Relaxed crystal structures

TlGaSi2O6 (P1), relaxed in r2SCAN:
{"group": "P1", "cell": {"a": 8.876, "b": 5.069, "c": 7.535, "alpha": 90.51, "beta": 114.36, "gamma": 89.16}, "sites": [["Tl", "1a", 0.36, 0.35, 0.33], ["Tl", "1a", 0.615, 0.8494, 0.6865], ["Ga", "1a", 0.0866, 0.8457, 0.102], ["Si", "1a", 0.8861, 0.3471, 0.9178], ["Si", "1a", 0.0946, 0.8655, 0.5255], ["Si", "1a", 0.8819, 0.3678, 0.5036], ["Si", "1a", 0.3666, 0.8697, 0.9499], ["Ga", "1a", 0.6046, 0.37, 0.069], ["O", "1a", 0.266, 0.7293, 0.0601], ["O", "1a", 0.726, 0.2331, 0.9436], ["O", "1a", 0.0563, 0.1993, 0.0559], ["O", "1a", 0.8999, 0.6627, 0.957], ["O", "1a", 0.1624, 0.7879, 0.3637], ["O", "1a", 0.8416, 0.2856, 0.6881], ["O", "1a", 0.0061, 0.6158, 0.5738], ["O", "1a", 0.9675, 1.1148, 0.4471], ["O", "1a", 0.2465, 0.9523, 0.7259], ["O", "1a", 0.7129, 0.4497, 0.3256], ["O", "1a", 0.5062, 0.6704, 0.936], ["O", "1a", 0.4481, 0.1382, 0.0649]]}

BaPbLa2Ga2O8 (P21), relaxed in r2SCAN:
{"group": "P2_1", "cell": {"a": 5.936, "b": 10.026, "c": 7.236, "beta": 89.88}, "sites": [["Ba", "2a", 0.2392, 0.171, 0.4071], ["Pb", "2a", 0.3112, 0.8497, 0.9415], ["La", "2a", 0.2567, 0.4516, 0.748], ["La", "2a", 0.2239, 0.5523, 0.2544], ["Ga", "2a", 0.2325, 0.1654, 0.9619], ["Ga", "2a", 0.2681, 0.8347, 0.4758], ["O", "2a", 0.1174, 0.2119, 0.7378], ["O", "2a", 0.3795, 0.7951, 0.2365], ["O", "2a", 0.2926, 0.3227, 0.0868], ["O", "2a", 0.2559, 0.6666, 0.5755], ["O", "2a", 0.4824, 0.0574, 0.0022], ["O", "2a", 0.0109, 0.9324, 0.5118], ["O", "2a", 0.0083, 0.0572, 0.0589], ["O", "2a", 0.5097, 0.9372, 0.5506]]}

Ba2LaLuGa2O8 (P21), relaxed in r2SCAN:
{"group": "P2_1", "cell": {"a": 5.781, "b": 9.859, "c": 7.076, "beta": 90.82}, "sites": [["Ba", "2a", 0.2451, 0.171, 0.4253], ["Ba", "2a", 0.2528, 0.824, 0.9298], ["La", "2a", 0.2617, 0.4505, 0.7496], ["Lu", "2a", 0.2423, 0.5416, 0.2463], ["Ga", "2a", 0.2344, 0.1643, 0.9566], ["Ga", "2a", 0.2634, 0.8305, 0.4761], ["O", "2a", 0.0579, 0.2155, 0.7471], ["O", "2a", 0.4208, 0.7657, 0.268], ["O", "2a", 0.2525, 0.3231, 0.0984], ["O", "2a", 0.2495, 0.6736, 0.6166], ["O", "2a", 0.4995, 0.0634, -0.0062], ["O", "2a", 1.0035, 0.933, 0.5335], ["O", "2a", 0.0056, 0.0476, 0.0424], ["O", "2a", 0.499, 0.9486, 0.5643]]}

SrPbLa2Ga2O8 (P21), relaxed in r2SCAN:
{"group": "P2_1", "cell": {"a": 7.192, "b": 5.937, "c": 9.926, "beta": 89.05}, "sites": [["Sr", "2a", 0.6637, 0.215, 0.924], ["Pb", "2a", 0.1882, 0.3122, 0.5931], ["La", "2a", 0.0078, 0.265, 0.2007], ["La", "2a", 0.4998, 0.2268, 0.2997], ["Ga", "2a", 0.2128, 0.2163, 0.9162], ["Ga", "2a", 0.7238, 0.2578, 0.5924], ["O", "2a", 0.9803, 0.117, 0.9682], ["O", "2a", 0.4902, 0.3673, 0.5431], ["O", "2a", 0.3576, 0.2579, 0.0651], ["O", "2a", 0.8288, 0.1994, 0.4244], ["O", "2a", 0.257, 0.4587, 0.8034], ["O", "2a", 0.7494, -0.0002, 0.6932], ["O", "2a", 0.2969, 0.9631, 0.8243], ["O", "2a", 0.787, 0.4791, 0.7133]]}

Ba2LaGaO5 (P21/c), relaxed in r2SCAN:
{"group": "P2_1/n", "cell": {"a": 7.762, "b": 6.213, "c": 13.012, "beta": 91.86}, "sites": [["Ba", "4e", 0.0362, 0.7422, 0.1832], ["Ba", "4e", 0.5207, 0.7436, 0.1213], ["La", "4e", 0.7935, 0.2597, 0.1154], ["Ga", "4e", 0.756, 0.7733, 0.9205], ["O", "4e", 0.7568, 0.9738, 0.2311], ["O", "4e", 0.8115, 0.6056, 0.0341], ["O", "4e", 0.7692, 0.0634, 0.9561], ["O", "4e", 0.8963, 0.7205, 0.8107], ["O", "4e", 0.5229, 0.7154, 0.8909]]}

Ba4LuYGa2O10 (P-1), relaxed in r2SCAN:
{"group": "P-1", "cell": {"a": 7.747, "b": 6.046, "c": 12.562, "alpha": 89.97, "beta": 91.68, "gamma": 89.97}, "sites": [["Ba", "2i", 0.0152, 0.74, 0.1502], ["Ba", "2i", 0.5053, 0.7427, 0.1225], ["Ba", "2i", 0.487, 0.2438, 0.3539], ["Ba", "2i", 0.996, 0.245, 0.3812], ["Y", "2i", 0.7651, 0.2491, 0.1296], ["Lu", "2i", 0.7369, 0.7489, 0.3708], ["Ga", "2i", 0.7559, 0.7624, 0.9159], ["Ga", "2i", 0.7431, 0.26, 0.5823], ["O", "2i", 0.7526, 0.9571, 0.2315], ["O", "2i", 0.7749, 0.544, 0.0201], ["O", "2i", 0.7663, 0.0364, 0.9821], ["O", "2i", 0.9353, 0.7356, 0.8245], ["O", "2i", 0.5317, 0.7353, 0.863], ["O", "2i", 0.7488, 0.4623, 0.2713], ["O", "2i", 0.727, 0.035, 0.481], ["O", "2i", 0.7326, 0.5315, 0.5131], ["O", "2i", 0.5591, 0.2384, 0.6708], ["O", "2i", 0.9694, 0.2385, 0.6337]]}

BaPbLa2Ga2O8 (P-1), relaxed in r2SCAN:
{"group": "P-1", "cell": {"a": 5.925, "b": 7.324, "c": 9.914, "alpha": 90.18, "beta": 94.38, "gamma": 90.24}, "sites": [["Ba", "2i", 0.2603, 0.3563, 0.5803], ["Pb", "2i", 0.2572, 0.8269, 0.9478], ["La", "2i", 0.2863, 1.0024, 0.3037], ["La", "2i", 0.2157, 0.4926, 0.2003], ["Ga", "2i", 0.2436, 0.7835, 0.5849], ["Ga", "2i", 0.2499, 0.2742, 0.9206], ["O", "2i", 0.3063, 0.0246, 0.5698], ["O", "2i", -0.0154, 0.7302, 0.6674], ["O", "2i", 0.5062, 0.6712, 0.6534], ["O", "2i", 0.2091, 0.6871, 0.4087], ["O", "2i", 0.2023, 0.5248, 0.9337], ["O", "2i", 0.5113, 0.2374, 0.8357], ["O", "2i", -0.0267, 0.1905, 0.8515], ["O", "2i", 0.3047, 0.1888, 0.0947]]}

BaPbLa2Ga2O8 (P2/m), relaxed in r2SCAN:
{"group": "P2/m", "cell": {"a": 5.522, "b": 5.487, "c": 12.917, "beta": 90.33}, "sites": [["Pb", "2m", 0.2436, 0, 0.8999], ["La", "2n", 0.7722, 0.5, 0.8898], ["La", "2m", 0.2822, 0, 0.6159], ["Ba", "2n", 0.7641, 0.5, 0.6021], ["Ga", "2m", 0.7665, 0, 0.7613], ["Ga", "2n", 0.2661, 0.5, 0.7502], ["O", "4o", 0.019, 0.2453, 0.7502], ["O", "4o", 0.5217, 0.2518, 0.758], ["O", "2m", 0.8019, 0, 0.9112], ["O", "2m", 0.7249, 0, 0.5715], ["O", "2n", 0.2331, 0.5, 0.9229], ["O", "2n", 0.2705, 0.5, 0.5986]]}
